Relaxed point defects in Nb2O5 (C2/m)

Each is one defect in a periodic cell, named by the atoms that it adds and removes. Nearby atoms may have rearranged, and its site needn't be the most stable one. Unless it was free, the lattice is the bulk crystal's, which may come from another functional.

One O vacancy (Nb48O119, charge +2), loosely relaxed in r2SCAN:
167
Lattice="0 11.399 0 -14.3758 5.6995 0.057 4.2553 5.6995 14.4788" pbc="T T T"
O -1.633 3.788 0.015
O -1.632 7.606 0.014
O -8.279 9.408 0.047
O -8.279 13.391 0.047
O -12.57 5.701 0.092
O -12.746 9.578 0.109
O -12.748 13.223 0.108
O -3.935 3.823 1.713
O -3.935 7.576 1.713
Nb -5.728 3.797 1.845
Nb -8.523 5.699 1.785
Nb -5.728 7.599 1.845
Nb -5.73 11.397 1.839
O -3.94 11.396 1.764
Nb -1.855 3.791 1.898
Nb -1.855 7.599 1.897
O -10.382 9.503 1.885
Nb -8.593 9.49 1.935
Nb -1.835 11.395 1.898
O -10.382 13.291 1.885
Nb -8.593 13.306 1.935
Nb -12.508 9.51 2.031
Nb -12.509 13.297 2.03
Nb -12.442 17.103 2.015
O -12.192 7.607 2.128
O -6.262 9.486 2.065
O -8.053 11.398 2.068
O -6.261 13.31 2.066
O -12.192 15.193 2.127
O -10.293 5.7 2.208
O -6.308 5.698 2.155
O -2.035 5.698 2.162
O -2.067 9.501 2.168
O -12.221 11.4 2.21
O -2.07 13.294 2.169
O -8.043 7.563 2.254
O 0.041 11.401 2.273
O -8.044 15.235 2.253
O 0.007 3.776 2.377
O 0.007 7.621 2.378
O -5.564 7.633 3.971
O -8.511 9.554 4.023
O -5.677 11.399 3.974
O -8.51 13.247 4.023
O -5.564 15.165 3.971
O -2.305 3.805 4.074
O -2.306 7.593 4.074
O -12.218 9.478 4.124
O -2.257 11.398 4.069
O -12.219 13.32 4.124
O -12.318 17.098 4.117
Nb -5.788 7.609 5.737
Nb -5.788 15.189 5.737
Nb -1.953 3.802 5.806
O -6.456 5.7 5.773
Nb -1.953 7.597 5.806
Nb -8.619 9.521 5.818
Nb -5.814 11.399 5.754
Nb -1.951 11.399 5.809
Nb -8.62 13.278 5.818
O -0.039 3.776 5.902
O -0.039 7.621 5.901
Nb -12.476 9.495 5.891
O -0.039 11.4 5.943
Nb -12.477 13.304 5.891
Nb -12.496 17.099 5.891
O -10.286 17.099 5.912
O -6.324 9.486 5.954
O -6.324 13.313 5.953
O -8.058 7.583 6.102
O -8.059 15.216 6.102
O -10.376 9.519 6.16
O -8.028 11.4 6.208
O -10.376 13.277 6.16
Nb -8.543 17.099 6.302
O -1.964 5.7 6.445
O -4.039 7.56 6.418
O -1.992 9.498 6.438
O -12.304 11.399 6.419
O -4.036 11.399 6.389
O -1.992 13.3 6.439
O -12.24 15.21 6.422
O -4.039 15.238 6.418
O -12.24 18.988 6.422
O 2.186 3.795 8.138
O -6.143 7.525 8.081
O 2.185 7.606 8.137
O -8.108 9.511 8.08
O -6.112 11.4 8.07
O 2.273 11.4 8.107
O -8.107 13.289 8.08
O -6.143 15.275 8.08
O -8.205 17.1 8.193
O -2.097 7.602 8.308
O -2.09 11.399 8.288
O -2.097 15.197 8.308
O 0.264 5.701 8.415
O 0.28 9.527 8.4
O 0.28 13.275 8.4
O -3.827 9.488 8.526
O -3.827 13.311 8.527
O -10.067 11.402 8.623
Nb -4.323 11.4 8.646
O -10.031 15.198 8.643
O -3.81 17.099 8.56
O -10.031 19.003 8.644
Nb -1.518 5.7 8.677
Nb 2.345 5.7 8.673
Nb -4.344 7.593 8.734
Nb -1.504 9.499 8.673
Nb 2.367 9.499 8.681
Nb -8.177 11.4 8.738
Nb -1.503 13.299 8.673
Nb 2.367 13.3 8.681
Nb -4.344 15.207 8.734
Nb -8.137 7.711 8.821
Nb -8.137 15.089 8.821
O 2.149 5.7 10.442
O 2.144 9.514 10.445
O -4.469 11.399 10.445
O 2.142 13.285 10.445
O -4.517 7.601 10.518
O -1.637 9.504 10.478
O -7.866 11.399 10.476
O -1.636 13.293 10.478
O -7.792 15.058 10.538
O -4.518 15.199 10.518
O -1.669 17.098 10.483
O -7.792 19.141 10.538
O -10.127 11.4 12.231
O -10.126 15.212 12.207
O -10.126 18.985 12.206
O -8.063 17.1 12.319
O -2.091 7.606 12.403
O 2.123 7.601 12.407
O -3.872 9.503 12.39
O -2.105 11.399 12.37
O 2.106 11.397 12.431
O -3.872 13.297 12.388
O -2.09 15.193 12.404
O 2.124 15.195 12.407
Nb -4.406 11.4 12.473
O -8.083 13.314 12.486
O -3.875 17.099 12.455
O -8.084 20.886 12.486
Nb 2.377 5.692 12.57
Nb -1.53 9.503 12.567
O 0.263 9.494 12.631
Nb 2.392 9.493 12.58
O -6.191 11.4 12.605
Nb -1.529 13.297 12.567
O 0.263 13.307 12.632
Nb 2.392 13.289 12.58
Nb -1.529 17.099 12.556
O 0.265 17.1 12.582
Nb -8.269 11.403 12.676
Nb -8.276 15.219 12.719
Nb -4.397 15.198 12.659
Nb -8.276 18.986 12.719
Nb -4.398 19.001 12.659
O -6.189 15.219 12.806
O -6.19 18.979 12.805
O -4.193 11.401 14.444
O -1.87 9.567 14.47
O -1.87 13.229 14.47
O -1.824 17.099 14.455
O 2.564 17.098 14.484

One Nb vacancy (Nb47O120, charge -5), loosely relaxed in r2SCAN:
167
Lattice="0 11.399 0 -14.3758 5.6995 0.057 4.2553 5.6995 14.4788" pbc="T T T"
O -8.316 9.553 0.046
O -8.317 13.246 0.046
O -12.708 5.701 0.069
O -8.298 5.701 0.076
O -3.912 11.399 1.725
O -3.95 3.796 1.787
O -3.95 7.605 1.787
Nb -5.755 3.792 1.906
Nb -1.877 3.803 1.894
O -10.379 5.695 1.948
Nb -5.755 7.605 1.906
Nb -1.876 7.59 1.894
Nb -12.501 9.536 1.912
O -10.391 9.466 1.916
Nb -5.696 11.398 1.898
Nb -1.781 11.395 1.946
Nb -12.501 13.278 1.912
O -10.391 13.333 1.916
O -12.293 7.638 1.996
Nb -8.587 9.498 1.987
Nb -8.587 13.301 1.988
O -12.298 15.165 1.994
O -2.04 1.914 2.139
O -6.265 5.699 2.055
O -8.002 7.637 2.057
O -6.243 9.508 2.077
O -2.039 9.483 2.139
O -8.024 11.4 2.112
O -6.243 13.289 2.076
O -8 15.161 2.055
Nb -12.336 17.108 2.069
O -2.109 5.698 2.19
O -12.157 11.401 2.192
O 0.038 11.399 2.249
O 0.002 3.872 2.269
Nb -8.531 5.699 2.314
O 0.002 7.527 2.269
O -5.735 7.56 3.994
O -8.461 9.491 4.02
O -5.583 11.399 3.967
O -2.219 11.399 4.046
O -8.461 13.311 4.02
O -5.734 15.236 3.994
O -12.263 17.099 4.022
O -2.307 3.774 4.07
O -8.374 5.699 4.055
O -2.308 7.624 4.069
O -12.302 9.442 4.064
O -12.302 13.357 4.064
Nb -2.01 3.789 5.824
Nb -5.931 7.557 5.804
Nb -2.011 7.609 5.823
Nb -12.488 9.49 5.848
Nb -5.77 11.399 5.78
Nb -1.824 11.399 5.81
Nb -12.489 13.309 5.848
Nb -5.931 15.241 5.804
O -0.086 3.842 5.892
O -0.086 7.554 5.892
Nb -8.593 9.453 5.862
O -0.03 11.398 5.91
Nb -8.593 13.347 5.862
Nb -12.07 17.099 5.894
O -6.299 9.537 5.955
O -6.299 13.262 5.956
O -10.401 9.493 6.1
O -10.401 13.304 6.099
O -10.34 17.098 6.093
O -6.057 5.699 6.181
O -8.041 11.4 6.195
O -7.963 7.665 6.308
O -7.963 15.135 6.309
O -2.051 5.699 6.45
O -4.081 7.671 6.445
O -12.32 11.399 6.4
O -4.02 11.399 6.449
O -4.081 15.127 6.446
O -12.351 15.165 6.438
O -12.351 19.033 6.438
O -1.973 9.486 6.467
O -1.973 13.311 6.468
O 2.132 3.809 8.132
O 2.133 7.591 8.131
O -8.212 9.547 8.071
O -6.121 11.4 8.134
O 2.139 11.399 8.136
O -8.213 13.253 8.071
O -6.118 7.705 8.17
O -6.119 15.094 8.171
O -2.09 7.597 8.311
O -2.07 11.399 8.318
O -2.09 15.201 8.311
O 0.226 5.701 8.384
O 0.237 9.487 8.424
O 0.237 13.313 8.425
O -8.003 17.1 8.424
O -3.79 9.507 8.589
Nb 2.323 9.49 8.643
O -3.79 13.291 8.589
Nb 2.323 13.308 8.643
O -10.132 15.208 8.582
Nb -8.211 15.217 8.646
O -3.835 17.099 8.556
O -10.131 18.994 8.581
Nb -8.211 18.982 8.647
Nb -1.544 5.699 8.682
Nb 2.335 5.7 8.67
Nb -4.347 7.611 8.716
Nb -1.54 9.498 8.686
O -10.131 11.4 8.677
Nb -8.186 11.4 8.726
Nb -1.541 13.299 8.686
Nb -4.347 15.188 8.716
Nb -4.345 11.399 8.759
O 2.079 5.701 10.447
O 2.125 9.491 10.435
O 2.125 13.307 10.435
O -7.913 15.033 10.411
O -7.912 19.166 10.411
O -4.437 7.598 10.525
O -1.646 9.497 10.501
O -7.859 11.399 10.47
O -4.473 11.399 10.54
O -1.647 13.298 10.501
O -4.436 15.202 10.525
O -1.628 17.097 10.494
O -10.112 11.401 12.197
O -10.132 15.233 12.219
O -8.017 17.099 12.165
O -10.132 18.965 12.22
O -2.067 7.597 12.403
O 2.139 7.603 12.412
O -2.078 11.399 12.42
O 2.1 11.399 12.387
O -8.083 13.315 12.444
O -2.066 15.202 12.403
O 2.138 15.194 12.412
O -3.828 17.1 12.417
O -8.084 20.884 12.444
O -3.832 9.486 12.462
Nb 2.373 9.494 12.541
O -3.833 13.314 12.462
Nb 2.373 13.293 12.541
Nb 2.431 5.694 12.577
Nb -1.537 9.498 12.587
O 0.269 9.498 12.589
Nb -1.537 13.302 12.587
O 0.268 13.305 12.589
Nb -8.236 15.217 12.554
Nb -1.512 17.1 12.594
O 0.284 17.101 12.619
Nb -8.236 18.985 12.554
Nb -8.214 11.402 12.719
O -6.175 15.206 12.728
Nb -4.363 15.203 12.659
O -6.175 18.993 12.727
Nb -4.363 18.997 12.659
O -6.195 11.399 12.782
Nb -4.356 11.4 12.793
O -1.779 9.48 14.477
O 2.541 9.527 14.473
O -1.779 13.317 14.477
O 2.54 13.269 14.473
O -8.416 15.35 14.475
O -1.803 17.098 14.475
O 2.577 17.098 14.477
O -8.415 18.85 14.475

One Nb vacancy (Nb47O120, charge -4, atomic moments summing to 0.8 μB), loosely relaxed in r2SCAN:
167
Lattice="0 11.399 0 -14.3758 5.6995 0.057 4.2553 5.6995 14.4788" pbc="T T T"
O -8.358 5.699 0.086
O -8.344 9.527 0.059
O -8.344 13.275 0.059
O -10.438 5.699 1.837
O -3.915 11.404 1.763
Nb -5.794 3.807 1.934
O -3.985 3.825 1.87
Nb -1.909 3.802 1.893
Nb -5.795 7.594 1.933
O -3.987 7.576 1.869
Nb -1.909 7.584 1.894
Nb -12.512 9.55 1.908
Nb -5.705 11.401 1.918
Nb -1.787 11.392 1.931
Nb -12.513 13.28 1.906
Nb -12.405 17.116 1.901
O -12.332 7.636 2.009
O -10.407 9.481 1.955
Nb -8.604 9.502 1.999
O -10.408 13.322 1.955
Nb -8.605 13.301 2
O -12.334 15.173 2.002
O -2.061 1.905 2.123
O -6.365 5.701 2.127
O -8.048 7.623 2.112
O -6.261 9.502 2.073
O -2.067 9.49 2.124
O -8.032 11.401 2.101
O -6.262 13.299 2.073
O -8.047 15.178 2.114
O -0.019 3.861 2.202
O -2.107 5.698 2.214
O -0.02 7.544 2.203
O -12.215 11.405 2.262
O 0.04 11.397 2.33
Nb -8.626 5.702 2.353
O -5.79 7.553 4.023
O -8.437 9.514 4.029
O -5.601 11.4 3.975
O -8.438 13.285 4.029
O -5.787 15.245 4.024
O -12.147 17.098 4.02
O -2.257 3.757 4.079
O -8.789 5.703 4.106
O -2.258 7.639 4.079
O -12.347 9.425 4.056
O -2.205 11.399 4.061
O -12.347 13.378 4.056
Nb -2.002 3.786 5.837
Nb -5.921 7.562 5.835
Nb -2.003 7.611 5.837
Nb -12.49 9.492 5.838
Nb -5.755 11.399 5.794
Nb -1.808 11.398 5.812
Nb -12.491 13.306 5.837
Nb -5.921 15.235 5.835
Nb -12.195 17.098 5.819
O -0.071 3.828 5.942
O -0.072 7.566 5.941
Nb -8.591 9.449 5.864
O 0.027 11.398 5.865
Nb -8.591 13.35 5.864
O -6.288 9.543 5.975
O -6.288 13.255 5.974
O -10.401 9.467 6.079
O -10.401 13.328 6.079
O -10.282 17.093 6.075
O -6.038 5.699 6.201
O -8.056 11.399 6.216
O -7.948 7.657 6.309
O -7.948 15.141 6.31
O -2.026 5.698 6.444
O -4.049 7.677 6.448
O -12.299 11.398 6.365
O -3.995 11.398 6.436
O -4.049 15.121 6.448
O -12.348 15.191 6.401
O -12.345 19.004 6.4
O -1.94 9.503 6.47
O -1.941 13.293 6.47
O 2.141 3.8 8.113
O 2.143 7.597 8.113
O -8.195 9.547 8.06
O -6.101 11.4 8.131
O 2.249 11.398 8.066
O -8.196 13.252 8.06
O -6.093 7.709 8.18
O -6.093 15.089 8.181
O -2.062 7.601 8.319
O -2.054 11.398 8.324
O -2.062 15.196 8.319
O 0.244 5.7 8.371
O 0.266 9.548 8.42
O 0.266 13.25 8.42
O -10.106 15.2 8.545
O -7.98 17.099 8.45
O -10.105 18.999 8.547
O -3.76 9.509 8.589
Nb 2.348 9.491 8.625
O -10.12 11.398 8.647
O -3.76 13.289 8.588
Nb 2.348 13.305 8.625
Nb -8.192 15.215 8.648
O -3.806 17.099 8.552
Nb -8.192 18.984 8.648
Nb -1.524 5.699 8.689
Nb 2.341 5.698 8.655
Nb -4.317 7.613 8.723
Nb -1.514 9.504 8.7
Nb -8.179 11.4 8.694
Nb -1.514 13.292 8.7
Nb -4.317 15.186 8.722
Nb -4.325 11.399 8.761
O 2.09 5.699 10.428
O 2.165 9.492 10.416
O -7.857 11.4 10.45
O 2.164 13.304 10.416
O -7.924 15.006 10.412
O -7.921 19.192 10.412
O -4.395 7.593 10.528
O -1.62 9.498 10.511
O -4.463 11.4 10.538
O -1.622 13.297 10.511
O -4.392 15.205 10.528
O -1.602 17.097 10.501
O -8.003 17.1 12.094
O -10.11 11.399 12.155
O 2.075 11.397 12.338
O -10.131 15.269 12.282
O -10.131 18.926 12.282
O -2.062 7.597 12.426
O 2.168 7.602 12.388
O -2.091 11.399 12.428
O -8.104 13.325 12.446
O -2.063 15.201 12.426
O 2.168 15.191 12.386
O -3.818 17.1 12.443
O -8.109 20.876 12.448
O -3.824 9.488 12.467
Nb 2.364 9.498 12.536
O -3.825 13.311 12.469
Nb 2.364 13.283 12.536
Nb -8.227 15.238 12.547
Nb -8.228 18.969 12.548
Nb 2.444 5.691 12.565
Nb -1.54 9.498 12.605
O 0.262 9.482 12.585
Nb -8.195 11.405 12.611
Nb -1.541 13.301 12.605
O 0.262 13.318 12.586
Nb -1.498 17.099 12.608
O 0.3 17.099 12.623
O -6.202 11.397 12.738
O -6.166 15.2 12.688
Nb -4.355 15.201 12.664
O -6.166 19 12.69
Nb -4.356 18.998 12.664
Nb -4.351 11.399 12.797
O -1.773 9.52 14.501
O 2.457 9.541 14.471
O -8.499 11.405 14.486
O -1.775 13.279 14.501
O 2.456 13.252 14.471
O -8.35 15.399 14.47
O -1.785 17.099 14.487
O 2.616 17.095 14.478
O -8.352 18.803 14.471

One interstitial Nb atom (Nb49O120, charge +5), loosely relaxed in r2SCAN:
169
Lattice="0 11.399 0 -14.3758 5.6995 0.057 4.2553 5.6995 14.4788" pbc="T T T"
O -8.115 5.69 0.043
O -8.116 13.308 0.042
Nb -11.278 15.199 0.047
O -8.344 9.5 0.058
O -10.332 5.22 1.434
O -10.33 13.783 1.43
O -3.896 3.801 1.765
O -3.958 7.669 1.772
O -3.956 11.338 1.772
Nb -5.696 3.801 1.885
Nb -1.839 3.796 1.892
Nb -8.559 5.662 1.906
O -12.115 7.568 1.868
Nb -5.782 7.61 1.896
Nb -1.973 7.594 1.888
O -12.112 11.436 1.866
Nb -5.779 11.391 1.896
Nb -1.968 11.399 1.89
Nb -8.559 13.34 1.907
O -12.308 15.2 1.903
Nb -12.477 9.504 1.969
O -10.402 9.498 1.985
Nb -8.606 9.501 1.958
O -6.288 5.707 2.101
O -8.096 7.572 2.088
O -6.332 9.5 2.098
O -8.097 11.429 2.088
Nb -12.576 13.224 2.15
O -6.289 13.293 2.1
O -2.045 5.701 2.159
O -1.886 9.5 2.205
O -2.041 13.298 2.165
O -7.951 15.2 2.157
Nb -12.572 17.179 2.15
O 0.056 3.804 2.326
O 0.001 7.477 2.312
O 0.004 11.524 2.312
O -8.699 5.728 3.966
O -5.652 7.621 3.997
O -12.256 9.502 4.042
O -8.463 9.5 4.03
O -5.651 11.376 3.997
O -8.699 13.273 3.965
O -5.602 15.199 3.991
O -2.25 3.802 4.075
O -2.305 7.596 4.078
O -2.305 11.402 4.079
O -12.118 13.32 4.054
O -12.116 17.081 4.054
Nb -1.945 3.799 5.817
Nb -5.792 7.602 5.797
Nb -1.969 7.598 5.814
O -0.011 7.601 5.822
Nb -12.47 9.501 5.842
Nb -8.611 9.499 5.836
Nb -5.792 11.395 5.797
Nb -1.969 11.398 5.814
O -0.011 11.395 5.821
Nb -8.63 13.298 5.794
Nb -5.795 15.198 5.781
Nb -8.63 17.098 5.794
O -0.027 3.797 5.901
O -6.358 5.701 5.914
Nb -12.479 13.298 5.897
O -6.358 13.297 5.913
Nb -12.479 17.102 5.897
O -6.332 9.499 5.981
O -10.392 9.497 6.111
O -8.058 7.593 6.24
O -8.058 11.404 6.239
O -10.383 13.29 6.177
O -8.059 15.198 6.165
O -10.382 17.103 6.178
O -4.024 7.606 6.44
O -12.304 11.399 6.383
O -4.024 11.39 6.44
O -12.292 15.199 6.378
O -4.025 15.197 6.436
O -12.303 18.998 6.383
O -1.962 5.709 6.458
O -1.957 9.498 6.456
O -1.963 13.287 6.457
O 2.172 3.8 8.119
O -6.112 7.595 8.112
O 2.147 7.597 8.076
O -8.163 9.499 8.096
O -6.112 11.404 8.113
O 2.148 11.403 8.075
O -8.153 13.297 8.105
O -6.12 15.199 8.102
O -8.153 17.101 8.105
O -2.104 7.602 8.349
O -2.105 11.394 8.348
O -2.103 15.198 8.327
O 0.247 5.701 8.407
O 0.26 9.5 8.374
O 0.247 13.298 8.407
O -3.813 13.286 8.605
O -10.091 15.2 8.621
O -3.813 17.11 8.604
Nb -1.533 5.701 8.706
Nb 2.311 5.697 8.672
O -3.815 9.498 8.659
Nb -1.51 9.498 8.707
Nb 2.342 9.5 8.665
O -10.085 11.405 8.655
Nb -8.204 11.406 8.705
Nb -1.533 13.295 8.705
Nb 2.311 13.302 8.673
Nb -8.183 15.199 8.738
Nb -4.342 15.199 8.748
O -10.085 18.995 8.658
Nb -8.203 18.992 8.704
Nb -4.365 7.6 8.802
Nb -4.365 11.398 8.802
O 2.135 5.721 10.448
O 2.144 9.502 10.438
O 2.131 13.276 10.449
O -1.558 9.499 10.524
O -7.835 11.367 10.496
O -1.628 13.304 10.525
O -7.882 15.198 10.497
O -4.464 15.198 10.541
O -1.626 17.089 10.525
O -7.833 19.032 10.496
O -4.646 7.577 10.594
O -4.645 11.42 10.595
O -10.058 15.19 12.182
O -10.12 11.542 12.257
O 2.326 15.198 12.332
O -10.121 18.869 12.251
O -2.072 7.594 12.428
O 2.142 7.603 12.383
O -3.738 9.499 12.385
O -2.077 11.407 12.427
O 2.155 11.392 12.388
O -2.126 15.198 12.42
Nb -8.327 11.477 12.479
O -3.887 13.271 12.467
O -3.881 17.129 12.466
Nb -8.329 18.925 12.476
Nb 2.268 5.699 12.577
Nb -1.461 9.501 12.584
Nb 2.43 9.488 12.563
O -7.836 13.265 12.621
Nb -1.557 13.311 12.586
Nb 2.266 13.282 12.577
O 0.271 13.373 12.65
O -7.85 17.135 12.618
Nb -1.556 17.09 12.587
O -8.022 20.901 12.613
O 0.335 9.506 12.654
Nb -4.323 11.363 12.673
Nb -8.224 15.199 12.667
O -6.168 15.206 12.711
Nb -4.377 15.202 12.653
O 0.271 17.024 12.652
Nb -4.324 19.039 12.673
O -6.083 10.916 13.173
O -6.086 19.479 13.171
O -1.771 9.5 14.488
O 2.646 9.493 14.48
O -8.295 11.083 14.515
O -1.814 13.317 14.49
O 2.55 13.318 14.484
O -8.5 15.2 14.524
O -1.814 17.078 14.491
O 2.551 17.083 14.484
O -8.297 19.318 14.513

O in place of one Nb atom (Nb47O121, charge +1), loosely relaxed in r2SCAN:
168
Lattice="0 11.399 0 -14.3758 5.6995 0.057 4.2553 5.6995 14.4788" pbc="T T T"
O -1.729 3.821 0.068
O -8.303 5.691 0.074
O -12.692 5.831 0.079
O -12.705 9.541 0.076
O -8.316 9.453 0.061
O -8.365 13.329 0.068
O -12.661 13.364 0.071
O -1.599 10.83 1.18
O -0.641 1.832 1.45
O -3.965 11.546 1.734
Nb -1.856 7.725 1.823
O -3.861 3.47 1.895
Nb -5.687 3.76 1.891
Nb -1.887 3.955 1.927
O -10.409 5.663 1.914
Nb -5.719 7.657 1.887
O -3.901 7.843 1.857
O -10.417 9.426 1.914
Nb -5.676 11.44 1.917
O -10.454 13.658 1.947
Nb -8.526 5.719 1.952
Nb -8.618 9.533 1.963
Nb -12.52 9.641 1.991
O -1.628 9.705 1.989
Nb -12.541 13.4 2.001
Nb -8.655 13.367 1.966
Nb -12.358 17.219 1.969
O -6.18 5.7 2.069
O -2.224 5.748 2.052
O -7.999 7.588 2.129
O -6.303 9.52 2.102
O -8.261 11.441 2.116
O -12.105 11.495 2.114
O -0.299 12.193 2.135
O -6.342 13.323 2.103
O -7.96 15.238 2.129
O -12.355 7.691 2.247
O -12.766 15.327 2.153
O -0.026 7.375 2.288
O -0.002 4.091 2.379
O -2.2 3.61 4.025
O -8.494 5.697 4.032
O -5.663 7.583 4.008
O -2.219 7.734 4.017
O -8.521 9.472 4.04
O -5.673 11.402 4.024
O -8.531 13.335 4.04
O -5.638 15.222 4.01
O -12.25 9.607 4.122
O -2.361 11.471 4.126
O -12.269 13.36 4.097
O -12.436 17.132 4.063
Nb -1.945 3.774 5.796
Nb -5.812 7.588 5.796
Nb -1.963 7.607 5.777
Nb -8.621 9.493 5.849
Nb -5.832 11.398 5.81
Nb -2.026 11.403 5.813
Nb -5.806 15.202 5.799
Nb -8.647 17.095 5.844
O -0.044 3.803 5.927
O -0.049 7.572 5.918
Nb -12.47 9.518 5.889
Nb -12.489 13.319 5.877
Nb -8.629 13.303 5.85
Nb -12.558 17.1 5.87
O -6.343 5.696 5.981
O -6.345 9.493 5.979
O -0.064 11.398 5.967
O -6.349 13.303 5.974
O -10.428 17.096 6.07
O -8.062 7.594 6.228
O -10.394 9.493 6.17
O -8.058 11.399 6.218
O -10.403 13.284 6.151
O -8.068 15.2 6.233
O -2.006 5.687 6.365
O -4.031 7.585 6.411
O -12.313 15.197 6.417
O -4.029 15.193 6.417
O -12.308 19.003 6.426
O -1.991 9.473 6.454
O -12.29 11.407 6.469
O -4.06 11.398 6.468
O -1.992 13.317 6.484
O -6.119 7.591 8.116
O 2.151 7.605 8.13
O -8.172 9.505 8.098
O -6.133 11.401 8.127
O 2.156 11.377 8.122
O -8.179 13.295 8.103
O -6.12 15.201 8.114
O -8.182 17.102 8.088
O 2.16 3.804 8.185
O -2.107 7.586 8.315
O -2.104 15.2 8.325
O 0.246 5.701 8.405
O 0.25 9.503 8.444
O -2.121 11.393 8.371
O 0.25 13.304 8.422
O -3.834 9.493 8.556
O -3.832 13.293 8.579
Nb 2.341 13.27 8.639
O -10.111 15.203 8.636
O -3.806 17.092 8.572
O -10.104 19 8.619
Nb -1.534 5.695 8.722
Nb 2.324 5.705 8.661
Nb -4.338 7.593 8.746
Nb -1.537 9.493 8.683
Nb 2.33 9.483 8.702
O -10.125 11.401 8.674
Nb -8.191 11.4 8.737
Nb -1.531 13.293 8.694
Nb -8.192 15.204 8.725
Nb -8.182 19.001 8.724
Nb -4.349 11.393 8.757
Nb -4.343 15.193 8.753
O 2.131 13.152 10.431
O 2.092 5.796 10.488
O -4.467 7.598 10.536
O 2.154 9.376 10.496
O -1.686 9.465 10.491
O -7.852 11.393 10.473
O -1.663 13.3 10.503
O -7.868 15.227 10.464
O -4.487 15.188 10.541
O -1.591 17.098 10.522
O -7.873 19.015 10.465
O -4.498 11.374 10.552
O -10.121 11.337 12.205
O -10.135 15.067 12.244
O -10.123 19.026 12.233
O -8.043 13.313 12.338
O 2.033 15.11 12.314
O -2.088 7.575 12.436
O -8.033 9.527 12.404
O -2.088 11.361 12.418
O -2.073 15.169 12.425
O -8.149 17.11 12.381
Nb 2.372 5.568 12.455
O 0.294 9.403 12.498
O -3.844 9.472 12.467
Nb 2.389 13.189 12.466
O -3.853 13.27 12.452
O -3.848 17.072 12.451
Nb 2.391 9.352 12.599
Nb -1.509 9.454 12.56
O 2.203 11.311 12.566
Nb -4.377 11.367 12.647
O 0.272 13.176 12.567
Nb -1.52 13.256 12.574
Nb -8.251 11.481 12.659
Nb -4.38 15.172 12.67
Nb -8.252 15.262 12.658
Nb -1.516 17.059 12.66
O -6.184 18.926 12.718
Nb -4.375 18.962 12.662
Nb -8.234 19.081 12.662
O -6.175 11.375 12.79
O -6.19 15.201 12.763
O 0.299 17.051 12.751
O 2.182 7.458 12.861
O 3.138 16.248 14.425
O -1.673 9.508 14.489
O -1.749 13.287 14.491
O 2.517 13.378 14.468
O -1.885 17.09 14.491
